Relaxed point defects in Ru4GeSi3 (R3)

Each is one defect in a periodic cell, named by the atoms that it adds and removes. Nearby atoms may have rearranged, and its site needn't be the most stable one. Unless it was free, the lattice is the bulk crystal's, which may come from another functional.

One Si vacancy (Ge9Ru36Si26, net moment 1.1 μB), relaxed in r2SCAN:
71
Lattice="3.3399 -5.7849 -8.2859 3.3399 5.7849 -8.2859 0 0 24.8578" pbc="T T T"
Si 5.592 1.304 -13.353
Ru 4.997 -0.003 -11.42
Si 4.984 2.228 -10.595
Ge 6.672 0 -9.624
Ru 4.194 0.486 -8.656
Ru 4.17 3.393 -8.644
Si 4.999 -1.634 -7.832
Ru 3.336 -5.775 -7.192
Ge 3.319 1.931 -6.851
Ru 4.198 -3.365 -5.884
Ru 4.177 -0.468 -5.893
Si 5.605 1.274 -5.075
Si 2.745 4.179 -5.088
Ru 3.358 1.917 -4.424
Ge 3.333 -1.902 -4.092
Ru 4.172 -4.322 -3.132
Ru 5.012 -0.022 -3.123
Si 2.774 0.359 -2.317
Si 4.99 2.221 -2.31
Si 2.266 3.206 -2.304
Ru 3.345 -1.933 -1.677
Ru 4.187 0.469 -0.362
Ru 4.183 3.378 -0.367
Ru 1.692 1.915 -0.339
Si 2.77 -3.506 0.442
Si 2.251 -0.624 0.45
Si 4.983 -1.631 0.48
Ru 3.341 -5.778 1.075
Ge 3.43 1.92 1.491
Ru 4.19 -3.363 2.384
Ru 1.664 -1.933 2.394
Ru 4.138 -0.428 2.427
Si 1.63 0.299 3.199
Si 2.772 4.184 3.21
Ru 3.344 1.881 3.913
Ge 3.333 -1.946 4.19
Ru 4.16 -4.327 5.132
Ru 4.984 -0.031 5.1
Ru 0.844 -1.442 5.153
Si 5.013 2.204 5.91
Si 2.771 0.358 5.991
Si 2.274 3.211 5.987
Ru 3.346 -1.923 6.594
Ge 6.654 0.006 6.956
Ru 4.198 0.473 7.918
Ru 1.673 1.913 7.917
Ru 4.183 3.372 7.9
Si 2.266 -0.646 8.735
Si 2.769 -3.526 8.823
Si 4.99 -1.655 8.787
Ge 3.353 1.937 9.717
Ru 4.273 -3.32 10.636
Ru 1.657 -1.928 10.661
Ru 4.152 -0.437 10.699
Si 1.669 0.297 11.483
Si 2.773 4.306 11.496
Ru 3.334 1.969 12.133
Ge 3.304 -2.043 12.446
Ru 0.844 -1.447 13.439
Ru 4.17 -4.318 13.474
Si 2.769 0.346 14.247
Si 2.265 3.202 14.234
Ru 3.349 -1.925 14.888
Ge 0.011 0.008 15.246
Ru 1.666 1.916 16.167
Si 2.787 -3.493 17.021
Si 2.265 -0.65 17.015
Ru 0.012 -0.018 17.651
Ru 1.669 -1.927 18.971
Si 1.54 0.342 19.775
Ru 0.848 -1.433 21.742
